Relaxed structures from a DFT study of an extra F atom in amorphous WN

They can include metastable forms, forms that only their symmetry keeps from distorting, and reference structures, such as a clean host or a free molecule. Many lattices were held, and may come from another functional. Learned potentials proposed many of the starting structures, and made any amorphous part.

A cell of the glass with one added F atom (1 F, 56 N and 56 W atoms), relaxed in r2SCAN:
113
Lattice="10.7631 -0.1921 -0.2054 -0.1986 11.3074 0.1342 -0.212 0.1463 10.7137" pbc="T T T"
N 4.621 7.979 0.087
W 7.75 11.132 0.052
W 0.348 10.555 0.219
W 2.946 -0.004 0.397
W 8.788 8.057 0.451
N 9.774 0.275 0.646
W 6.366 7.044 0.641
N 2.504 6.181 0.717
N 6.884 9.221 0.664
N 7.63 1.684 0.92
W 2.993 2.689 0.943
W 5.129 4.392 0.894
N 8.808 4.161 1.158
W 0.406 1.873 1.315
W 0.718 7.004 1.266
N 10.573 8.801 1.375
W 5.951 0.725 1.584
N 1.499 3.818 1.671
W 3.535 7.705 1.714
N 3.451 9.772 1.795
N 3.944 1.095 1.855
N 6.661 5.407 1.897
W 7.287 3.382 2.072
W 10.497 4.472 2.103
N 1.172 11.274 2.074
N 9.973 6.423 2.449
W 7.01 9.793 2.538
W 8.6 0.732 2.561
W 2.866 5.091 2.578
W 1.598 9.262 2.695
N 10.276 2.401 2.79
W 5.271 6.29 3.192
W 4.488 2.526 3.282
W 7.906 6.469 3.304
W 9.723 8.361 3.347
W 2.435 0.81 3.41
N 8.822 10.149 3.512
N 4.553 4.484 3.649
N 4.469 8.016 3.588
W 4.417 10.049 3.591
N 7.684 2.181 3.723
W 1.501 3.129 3.735
N 0.83 7.976 4.232
W 6.397 0.659 4.445
W 9.372 3.261 4.437
N 4.333 0.764 4.487
W 0.278 5.965 4.457
N 2.725 9.504 4.519
N 6.227 9.939 4.482
W 2.764 7.389 4.628
W 6.519 3.785 4.658
N 6.597 5.812 4.707
N 1.209 0.086 4.857
N 8.999 7.117 4.922
W 7.9 8.915 5.046
W 9.726 11.001 5.095
W 3.257 4.633 5.208
N 10.133 1.684 5.468
W 1.01 9.454 5.613
N 10.127 4.673 5.707
N 1.738 3.445 5.829
N 1.929 6.032 5.921
F 6.384 7.868 5.918
N 7.915 3.405 5.975
W 4.556 2.173 6.094
N 5.035 4.223 6.087
N 7.794 0.341 6.154
W 1.439 1.549 6.179
N 4.115 7.469 6.303
W 5.662 6.085 6.599
W 9.608 6.4 6.719
N 0.012 8.311 7.032
N 3.054 1.014 7.093
W 6.938 1.921 7.072
N 8.045 9.007 7.077
N 2.286 9.726 7.119
W 0.97 4.859 7.171
W 9.526 0.969 7.271
N 7.669 6.032 7.457
W 3.702 8.675 7.603
W 8.728 3.87 7.686
N 5.087 10.164 7.787
N 10.274 2.784 7.881
W 9.831 9.601 7.929
N 5.259 2.526 8.145
W 7.101 10.492 8.064
N 4.519 5.45 8.331
W 4.543 0.626 8.438
N 10.432 5.202 8.508
N 1.999 3.849 8.575
W 1.581 10.943 8.576
N 7.982 0.933 8.734
N 2.457 7.457 8.683
W 7.457 7.824 8.666
W 0.429 7.358 8.812
N -0.098 0.286 8.996
W 6.399 5.411 9.056
W 0.96 2.201 9.282
W 3.993 3.757 9.356
N 7.776 3.853 9.437
N 0.576 9.32 9.492
N 8.413 9.528 9.496
N 3.263 10.434 9.628
W 3.707 6.566 9.749
N 3.082 1.842 9.847
W 5.211 9.715 9.854
W 6.345 2.577 9.997
N 5.684 0.505 10.238
W 1.303 4.883 10.199
W 9.314 5.056 10.277
N 7.781 6.487 10.308
N 10.06 7.093 10.28
N -0.24 3.327 10.552

A cell of the glass with one added F atom (1 F, 56 N and 56 W atoms), relaxed in r2SCAN:
113
Lattice="10.777 0.154 -0.0332 0.161 11.4438 -0.1716 -0.0337 -0.1687 10.7485" pbc="T T T"
N 3.755 0.347 0.075
W 5.668 0.617 0.146
W 6.195 4.583 0.081
N 3.087 3.027 0.371
N 9.865 7.629 0.529
W 2.321 11.126 0.524
N 7.986 0.939 0.607
N 0.745 1.118 0.568
N 5.811 2.576 0.597
W 0.561 5.946 0.574
F 4.451 9.399 0.645
W 4.926 7.243 0.682
W 7.87 10.423 1.028
N 9.346 2.989 1.115
W 8.073 7.275 1.299
N 2.178 9.18 1.426
N 0.964 4.171 1.505
N 9.938 10.319 1.52
W 9.766 0.911 1.569
N 6.165 6.029 1.712
N 5.945 11.019 1.757
W 7.396 2.49 1.903
W 4.35 3.524 1.865
W 1.864 2.364 1.996
N 9.215 5.578 2.044
W 0.316 8.417 2.024
N 3.573 5.451 2.057
W 2.837 7.402 2.362
N 7.593 8.813 2.364
W 5.617 9.11 2.372
N 2.364 0.358 2.509
N 0.894 6.57 2.57
W 10.279 3.826 2.813
W 7.526 5.207 3.021
N 0.094 1.696 3.113
N 5.503 2.343 3.176
W 1.995 4.778 3.265
W 2.277 10.105 3.327
W 4.973 6.007 3.497
W 6.629 0.454 3.553
N 8.239 3.37 3.587
W 9.386 10.49 3.58
N 4.336 10.024 3.694
N 0.498 9.45 3.835
W 10.222 6.111 3.954
N 5.922 7.846 4.207
W 8.07 8.132 4.212
W 9.144 1.584 4.309
N 7.552 10.159 4.336
W 3.998 3.479 4.551
N 5.786 4.569 4.646
N 8.218 6.06 4.62
W 3.885 8.22 4.568
W 1.436 1.958 4.753
W 6.695 2.687 4.916
N 1.156 5.641 4.97
N 2.081 11.31 4.985
W 4.047 -0.013 5.324
W 10.445 8.568 5.33
N 5.825 0.94 5.427
N 3.309 1.883 5.477
N 10.435 1.86 5.907
W 0.109 4.036 5.873
N 4.527 6.562 5.883
W 7.693 11.401 5.913
N 2.405 7.882 5.966
W 2.66 5.787 6.192
W 10.292 11.219 6.191
W 6.237 7.765 6.294
W 8.997 6.152 6.444
W 2.286 9.821 6.372
W 5.249 4.592 6.642
N 6.699 3.119 6.849
N 9.185 4.195 6.778
N 6.853 5.902 6.845
N 6.719 9.749 6.81
W 8.732 2.276 7.027
W 2.476 2.846 7.145
N 10.264 7.522 7.198
W 8.619 9.051 7.189
W 4.98 10.559 7.316
N 1.474 4.489 7.4
N 1.081 10.895 7.517
W 3.906 7.683 7.66
N 7.425 1.007 7.918
N 3.485 9.665 7.986
N 4.254 3.161 8.05
N 4.124 5.636 8.113
W 0.39 9.013 8.156
N 7.418 7.804 8.336
N 1.688 1.706 8.502
W 0.777 6.038 8.496
W 6.094 2.428 8.566
N 1.915 7.677 8.56
W 6.103 6.201 8.724
N 5.008 0.698 8.762
N 9.705 1.969 8.991
W 0.329 0.299 9.341
W 9.048 6.981 9.251
W 8.405 0.176 9.485
W 3.399 1.787 9.472
N 4.945 7.697 9.471
N 7.473 3.46 9.568
W 3.805 4.335 9.742
N 10.148 5.151 9.735
N 6.852 10.439 9.879
N 1.062 9.886 9.987
W 9.241 3.439 10.075
N 2.158 5.595 10.094
W 6.778 8.484 10.082
N 7.42 6.118 10.265
W 9.924 9.32 10.3
W 1.978 7.721 10.544

A cell of the glass after its guest was taken out (56 N and 56 W atoms), relaxed in r2SCAN:
112
Lattice="10.777 0.154 -0.0332 0.161 11.4438 -0.1716 -0.0337 -0.1687 10.7485" pbc="T T T"
N 3.751 0.222 0.058
W 5.654 0.595 0.146
W 6.187 4.537 0.098
N 3.075 2.985 0.361
N 0.711 1.189 0.545
W 2.269 11.159 0.497
N 7.978 0.954 0.574
N 5.791 2.547 0.605
W 0.57 5.975 0.572
N 9.851 7.654 0.563
W 4.987 7.243 0.775
W 7.895 10.436 1.022
N 9.33 3.006 1.116
W 8.036 7.229 1.305
N 2.298 9.213 1.349
N 0.966 4.202 1.495
N 9.965 10.327 1.508
W 9.754 0.92 1.55
N 6.198 5.942 1.732
N 5.874 10.906 1.69
W 7.385 2.463 1.912
W 4.327 3.502 1.857
W 1.83 2.374 1.98
N 3.59 5.454 2.033
W 0.404 8.454 1.984
N 9.222 5.587 2.055
W 2.899 7.45 2.345
N 7.689 8.819 2.347
W 5.655 9.048 2.431
N 2.343 0.372 2.504
N 0.92 6.614 2.574
W 10.295 3.834 2.807
N 0.082 1.701 3.11
W 7.563 5.195 3.068
N 5.482 2.342 3.172
W 2.004 4.806 3.251
W 2.322 10.107 3.299
W 6.599 0.426 3.523
W 4.971 5.997 3.483
W 9.378 10.475 3.549
N 8.248 3.349 3.591
N 4.377 10.017 3.728
N 0.525 9.484 3.801
W 10.235 6.124 3.956
N 5.947 7.791 4.248
W 8.067 8.11 4.209
W 9.136 1.553 4.289
N 7.534 10.141 4.322
W 3.999 3.491 4.542
W 3.922 8.2 4.604
W 1.442 1.955 4.746
N 5.794 4.579 4.65
N 8.232 6.059 4.656
W 6.689 2.679 4.906
N 1.169 5.655 4.965
N 2.116 11.306 4.977
W 4.053 -0.012 5.334
W 10.454 8.591 5.302
N 5.824 0.941 5.404
N 3.314 1.896 5.474
N 10.43 1.852 5.881
W 0.116 4.05 5.866
W 7.677 11.387 5.889
N 4.52 6.597 5.963
N 2.403 7.887 5.97
W 2.656 5.799 6.208
W 10.273 11.204 6.178
W 6.239 7.772 6.352
W 2.287 9.822 6.367
W 9.012 6.173 6.479
W 5.246 4.612 6.653
N 6.703 3.122 6.831
N 9.195 4.199 6.774
N 6.733 9.756 6.816
N 6.858 5.905 6.893
W 8.741 2.277 7.015
W 2.467 2.848 7.148
N 10.317 7.56 7.138
W 8.627 9.033 7.235
W 4.98 10.55 7.322
N 1.466 4.499 7.401
N 1.07 10.913 7.491
W 3.884 7.693 7.719
N 7.419 1.009 7.887
N 4.245 3.144 8.047
N 3.465 9.679 7.99
W 0.389 9.038 8.143
N 4.102 5.63 8.15
N 7.357 7.817 8.369
N 1.672 1.711 8.482
W 6.095 2.427 8.537
W 0.744 6.054 8.489
N 1.895 7.681 8.542
N 5.014 0.688 8.774
W 6.054 6.201 8.754
N 9.697 1.995 8.977
W 0.329 0.326 9.325
W 8.999 6.981 9.29
W 8.41 0.183 9.446
W 3.392 1.74 9.466
N 7.446 3.438 9.578
N 4.864 7.74 9.574
W 3.795 4.298 9.741
N 10.135 5.169 9.765
N 6.883 10.455 9.86
N 1.036 9.908 9.967
W 9.223 3.451 10.077
N 2.153 5.585 10.087
W 6.705 8.535 10.091
N 7.374 6.093 10.282
W 9.925 9.308 10.308
W 2.05 7.717 10.518

A cell of the glass with one added F atom (1 F, 56 N and 56 W atoms), relaxed in r2SCAN:
113
Lattice="10.777 0.154 -0.0332 0.161 11.4438 -0.1716 -0.0337 -0.1687 10.7485" pbc="T T T"
N 3.704 0.434 0.131
W 5.591 0.622 0.13
W 6.24 4.561 0.232
N 3.085 3.02 0.347
N 8.017 1.089 0.43
N 0.742 1.102 0.522
W 2.268 11.036 0.484
N 5.788 2.564 0.551
W 0.596 5.906 0.552
N 9.936 7.646 0.577
W 4.724 7.078 0.735
W 7.831 10.608 0.988
N 9.401 3.015 1.13
N 1.789 8.977 1.39
W 9.743 0.892 1.512
N 1.035 4.159 1.506
W 8.206 6.871 1.462
N 9.909 10.282 1.542
N 5.816 10.891 1.687
W 7.417 2.424 1.839
W 4.333 3.49 1.823
N 6.24 5.957 1.826
N 7.379 8.697 1.773
W 1.784 2.293 1.949
N 3.682 5.532 1.993
N 9.414 5.433 2.189
W 10.838 8.553 2.4
W 5.469 8.994 2.428
N 2.35 0.234 2.46
N 0.919 6.55 2.494
W 2.777 7.486 2.468
W 10.418 3.743 2.843
N 0.113 1.556 3.129
N 5.452 2.358 3.14
W 2.057 4.846 3.232
W 7.593 5.146 3.16
W 2.271 10.067 3.327
W 6.547 0.457 3.464
N 8.274 3.275 3.543
W 4.95 6.052 3.503
W 9.268 10.558 3.534
N 4.384 10.073 3.794
W 8.052 8.092 3.934
N 0.436 9.786 3.895
W 10.253 6.193 3.956
N 5.967 7.813 4.169
N 7.468 10.062 4.216
W 9.17 1.601 4.336
W 4.07 3.501 4.505
N 5.871 4.617 4.608
W 1.464 2.006 4.734
N 8.255 6.153 4.663
W 3.966 8.243 4.657
W 6.701 2.709 4.881
N 1.209 5.682 4.938
N 2.197 11.333 5.002
W 10.453 8.657 5.299
W 4.072 0.026 5.36
N 5.835 0.991 5.37
N 3.335 1.952 5.457
W 7.601 11.331 5.809
N 10.468 1.77 5.889
W 0.143 4.101 5.861
N 4.564 6.578 5.926
N 2.437 7.911 6.002
W 2.669 5.841 6.215
W 10.202 11.157 6.228
W 6.276 7.787 6.354
W 2.313 9.843 6.393
W 9.039 6.23 6.499
W 5.281 4.629 6.633
N 9.229 4.218 6.73
N 6.753 3.152 6.8
N 6.777 9.728 6.806
N 6.892 5.951 6.924
W 8.708 2.271 6.955
N 10.359 7.614 7.079
W 2.461 2.854 7.159
W 5.032 10.589 7.348
N 1.514 4.526 7.39
W 8.64 9.022 7.375
N 1.064 10.924 7.49
W 3.958 7.712 7.709
N 7.364 0.996 7.802
N 4.28 3.167 8.02
N 3.521 9.691 7.964
N 4.186 5.658 8.155
W 0.414 9.029 8.163
N 1.669 1.734 8.501
W 6.151 2.483 8.5
W 0.768 6.079 8.474
N 1.944 7.699 8.549
N 7.355 7.876 8.517
N 5.015 0.75 8.785
W 6.123 6.226 8.804
N 9.662 1.985 8.942
W 0.288 0.33 9.29
W 9.04 7.013 9.341
W 8.353 0.158 9.377
W 3.389 1.794 9.465
N 7.451 3.546 9.588
N 4.957 7.72 9.59
W 3.845 4.323 9.726
N 10.139 5.139 9.756
N 6.806 10.412 9.882
N 2.135 5.482 10.028
N 0.869 9.947 9.996
W 9.23 3.432 10.084
W 9.809 9.365 10.287
N 7.416 6.197 10.367
W 6.744 8.387 10.433
W 2.29 7.536 10.463
F 3.359 9.344 10.458

A cell of the glass with one added F atom (1 F, 56 N and 56 W atoms), relaxed in r2SCAN:
113
Lattice="10.777 0.154 -0.0332 0.161 11.4438 -0.1716 -0.0337 -0.1687 10.7485" pbc="T T T"
W 5.672 0.617 0.119
N 3.782 0.509 0.151
W 6.212 4.57 0.226
N 3.079 3.042 0.369
N 8.034 1.042 0.463
N 0.772 1.097 0.538
W 2.368 11.109 0.525
N 5.803 2.571 0.555
W 0.563 5.942 0.59
N 9.774 7.555 0.571
W 4.662 7.082 0.744
W 7.884 10.546 0.943
N 9.406 3.015 1.118
W 8.092 6.745 1.436
W 9.773 0.904 1.53
N 1.968 9.217 1.521
N 9.945 10.317 1.471
N 1.036 4.181 1.555
N 5.879 10.851 1.651
W 4.334 3.502 1.826
N 6.149 5.954 1.841
N 7.401 8.629 1.755
W 7.42 2.422 1.859
W 1.809 2.321 1.986
N 3.673 5.53 2.004
W 0.163 8.374 2.021
N 9.388 5.438 2.22
W 2.787 7.514 2.411
W 5.491 8.966 2.402
N 2.45 0.315 2.474
N 0.925 6.587 2.607
W 10.397 3.763 2.861
N 0.133 1.582 3.138
N 5.436 2.327 3.141
W 7.515 5.117 3.184
W 2.037 4.871 3.268
W 6.562 0.414 3.44
W 2.313 10.121 3.377
W 9.35 10.465 3.505
N 8.277 3.265 3.563
W 4.866 6.09 3.58
N 4.417 10.113 3.737
N 0.507 9.474 3.798
W 8.029 8.049 3.896
W 10.236 6.157 3.998
N 5.968 7.828 4.17
N 7.527 10.042 4.178
W 9.18 1.533 4.308
W 4.037 3.477 4.503
N 5.838 4.589 4.592
N 8.242 6.127 4.666
W 3.977 8.324 4.672
W 1.452 2.027 4.772
W 6.698 2.678 4.854
N 1.192 5.705 4.989
N 2.103 11.366 4.977
W 4.051 0.043 5.35
N 5.86 0.942 5.347
W 10.447 8.647 5.302
N 3.32 1.947 5.513
W 7.633 11.303 5.78
N 10.457 1.782 5.888
W 0.141 4.11 5.902
N 4.569 6.557 5.868
N 2.449 7.933 5.983
W 2.672 5.853 6.249
W 10.204 11.147 6.219
W 6.27 7.796 6.369
W 2.31 9.882 6.37
W 9.027 6.252 6.515
W 5.278 4.604 6.624
N 6.746 3.133 6.775
N 9.216 4.228 6.751
N 6.791 9.73 6.788
W 8.713 2.276 6.937
N 6.874 5.941 6.911
N 10.394 7.617 7.08
W 2.459 2.872 7.2
W 5.037 10.599 7.328
N 1.51 4.553 7.435
W 8.645 8.986 7.429
N 1.064 10.944 7.485
W 3.936 7.725 7.683
N 7.396 0.982 7.787
N 3.524 9.72 7.942
N 4.3 3.171 8.027
N 4.137 5.661 8.111
W 0.434 9.051 8.143
N 1.691 1.73 8.539
W 6.177 2.468 8.492
W 0.765 6.116 8.519
N 7.289 7.859 8.496
N 1.961 7.733 8.582
N 5.037 0.751 8.785
W 6.058 6.214 8.763
N 9.688 1.974 8.938
W 0.312 0.304 9.318
W 8.952 6.939 9.33
W 8.393 0.158 9.376
W 3.417 1.82 9.48
N 7.44 3.547 9.595
N 4.917 7.703 9.593
W 3.813 4.356 9.722
N 10.156 5.12 9.767
N 6.846 10.385 9.851
N 0.964 9.915 10.002
W 9.23 3.421 10.067
N 2.164 5.618 10.115
N 7.317 6.165 10.339
W 9.871 9.249 10.277
W 6.718 8.378 10.404
F 3.455 9.434 10.467
W 1.917 7.803 10.567

A cell of the glass after its guest was taken out (56 N and 56 W atoms), relaxed in r2SCAN:
112
Lattice="10.777 0.154 -0.0332 0.161 11.4438 -0.1716 -0.0337 -0.1687 10.7485" pbc="T T T"
N 3.736 0.219 0.008
W 5.651 0.574 0.11
W 6.206 4.564 0.232
N 3.094 2.971 0.379
N 0.75 1.14 0.531
N 8.035 1.061 0.466
W 2.281 11.121 0.499
N 5.786 2.533 0.562
W 0.581 5.96 0.571
N 9.814 7.585 0.584
W 4.68 7.114 0.759
W 7.892 10.561 0.95
N 9.396 3.032 1.117
N 2.159 9.225 1.393
W 9.761 0.922 1.54
N 1.024 4.205 1.533
W 8.11 6.77 1.451
N 9.962 10.332 1.465
N 5.868 10.863 1.663
W 4.342 3.489 1.836
N 7.431 8.656 1.766
W 7.406 2.422 1.863
N 6.163 5.943 1.854
W 1.82 2.345 2.004
N 3.662 5.527 2.007
W 0.286 8.427 1.986
N 9.382 5.449 2.214
W 2.811 7.52 2.434
W 5.519 8.972 2.426
N 2.402 0.348 2.466
N 0.93 6.598 2.588
W 10.392 3.781 2.856
N 0.124 1.616 3.141
N 5.455 2.329 3.153
W 7.525 5.119 3.195
W 2.037 4.847 3.255
W 2.323 10.127 3.328
W 6.568 0.422 3.456
W 9.35 10.475 3.498
N 8.275 3.267 3.567
W 4.885 6.051 3.557
N 4.41 10.095 3.747
N 0.517 9.521 3.763
W 8.023 8.058 3.912
W 10.243 6.165 3.99
N 5.96 7.801 4.192
N 7.518 10.045 4.173
W 9.171 1.533 4.307
W 4.046 3.478 4.515
N 5.841 4.596 4.633
N 8.244 6.132 4.673
W 3.964 8.29 4.668
W 1.458 2.009 4.782
W 6.704 2.684 4.881
N 1.199 5.693 4.973
N 2.139 11.351 4.975
W 10.45 8.664 5.272
W 4.061 0.027 5.355
N 5.851 0.954 5.363
N 3.333 1.94 5.509
W 7.621 11.305 5.78
N 10.457 1.789 5.88
W 0.138 4.11 5.9
N 4.541 6.58 5.922
N 2.432 7.933 5.992
W 10.192 11.146 6.213
W 2.656 5.855 6.255
W 6.253 7.792 6.369
W 2.303 9.872 6.38
W 9.019 6.257 6.519
N 9.209 4.231 6.745
W 5.266 4.618 6.661
N 6.733 3.138 6.802
N 6.777 9.727 6.78
W 8.714 2.277 6.947
N 6.853 5.952 6.949
N 10.376 7.632 7.044
W 2.47 2.859 7.204
W 5.022 10.573 7.333
N 1.506 4.528 7.428
W 8.63 8.979 7.411
N 1.047 10.947 7.473
W 3.915 7.743 7.724
N 7.401 0.977 7.791
N 3.486 9.726 7.988
N 4.302 3.159 8.052
W 0.409 9.05 8.126
N 4.127 5.667 8.157
N 1.69 1.704 8.516
W 6.178 2.458 8.514
W 0.737 6.098 8.468
N 7.281 7.884 8.516
N 1.917 7.697 8.554
N 5.045 0.726 8.776
W 6.022 6.271 8.8
N 9.696 1.988 8.932
W 0.304 0.304 9.317
W 8.953 6.979 9.347
W 8.387 0.176 9.385
W 3.422 1.766 9.468
N 7.437 3.548 9.616
N 4.849 7.797 9.642
W 3.809 4.322 9.74
N 10.142 5.139 9.762
N 6.878 10.401 9.845
N 1.029 9.878 9.961
W 9.232 3.433 10.066
N 2.134 5.568 10.073
W 9.889 9.281 10.273
N 7.312 6.195 10.357
W 6.719 8.402 10.427
W 2.017 7.73 10.531

A cell of the glass with one added F atom (1 F, 56 N and 56 W atoms), relaxed in r2SCAN:
113
Lattice="10.855 -0.295 0.011 -0.2928 10.752 -0.0325 0.0084 -0.0346 11.2535" pbc="T T T"
W 1.863 2.927 0.08
W 8.272 7.701 0.077
N 6.897 9.169 0.364
N 1.216 10.327 0.354
W 4.699 3.633 0.612
N 6.129 2.103 0.844
W 5.448 8.023 0.937
W 10.266 9.212 1.046
N 0.302 2.028 1.131
N 0.678 7.354 1.079
N 3.389 2.048 1.235
N 8.646 3.042 1.331
W 1.044 5.341 1.298
W 6.399 5.668 1.333
W 6.464 0.14 1.406
N 3.524 7.459 1.405
N 8.361 5.87 1.479
W 9.256 1.101 1.849
N 8.601 8.379 2.086
N 5.321 4.251 2.443
W 9.88 6.887 2.394
W 1.94 7.936 2.502
W 9.482 4.277 2.588
W 3.608 5.671 2.593
W 7.074 2.63 2.747
N 2.132 4.443 2.844
N 6.047 7.717 2.81
W 0.892 2.872 2.854
N 0.184 9.085 2.916
W 3.8 0.822 2.97
N 3.135 9.583 2.96
N 5.972 0.899 3.238
N 1.777 1.046 3.195
W 5.207 9.572 3.428
W 0.019 0.233 3.76
N 7.964 4.182 3.907
W 7.55 8.2 3.905
W 0.97 5.823 4.017
N 10.655 3.676 4.136
W 7.919 0.471 4.173
N 3.915 2.374 4.413
N 4.516 5.664 4.372
N 8.986 9.536 4.374
W 5.183 3.796 4.492
N 1.685 7.786 4.532
W 10.515 8.037 4.825
W 2.876 9.409 4.957
N 6.474 9.666 5.042
W 8.808 5.805 5.105
W 2.298 1.138 5.233
W 3.22 6.569 5.418
W 7.64 2.848 5.521
N 7.393 6.989 5.507
W 10.281 2.241 5.579
N 2.008 5.054 5.585
F 5.072 7.633 5.644
N 0.458 0.813 5.766
N 10.682 6.158 5.809
W 2.975 3.375 6.085
N 6.264 4.358 6.112
N 8.61 1.075 6.169
W 9.556 10.071 6.214
N 9.161 4.111 6.328
N 3.607 -0.01 6.456
W 5.079 9.609 6.486
N 6.101 1.938 6.56
W 0.416 4.602 6.729
N 0.238 9.227 6.861
W 6.192 6.175 6.952
N 2.533 7.918 7.001
N 4.165 5.736 7.09
W 7.17 0.465 7.604
W 4.527 1.49 7.645
N -0.031 2.678 7.583
N 8.369 9.68 7.742
W 0.556 7.361 7.76
N 2.088 3.909 7.865
N 9.374 7.322 7.95
N 5.494 8.3 7.896
W 2.022 9.775 7.922
W 6.598 3.43 7.997
W 8.588 5.421 8.151
N 10.678 5.09 8.502
W 7.56 7.883 8.513
W 1.757 1.943 8.551
W 3.99 4.238 8.556
W 3.723 7.076 8.581
N 0.698 0.173 8.852
W 10.066 9.054 8.913
N 8.35 3.61 9.03
N 3.337 0.477 9.076
N 5.072 2.715 9.214
W 4.593 9.576 9.27
W 10.271 3.063 9.397
N 6.632 10.383 9.365
W 1.605 5.188 9.518
N 2.743 8.744 9.568
W 6.115 5.956 9.822
N 9.352 1.439 9.928
N 8.116 6.301 9.851
W 5.983 1.234 10.125
N 4.854 7.546 10.224
W 1.301 7.652 10.311
N 3.241 4.17 10.503
N 10.232 7.987 10.569
W 0.188 0.932 10.732
W 8.45 -0.167 10.844
W 7.879 2.751 10.805
N 0.329 4.353 10.933
N 6.491 4.304 11.014
W 3.006 0.542 11.069
W 3.683 6.078 11.156
N 4.623 10.576 11.21
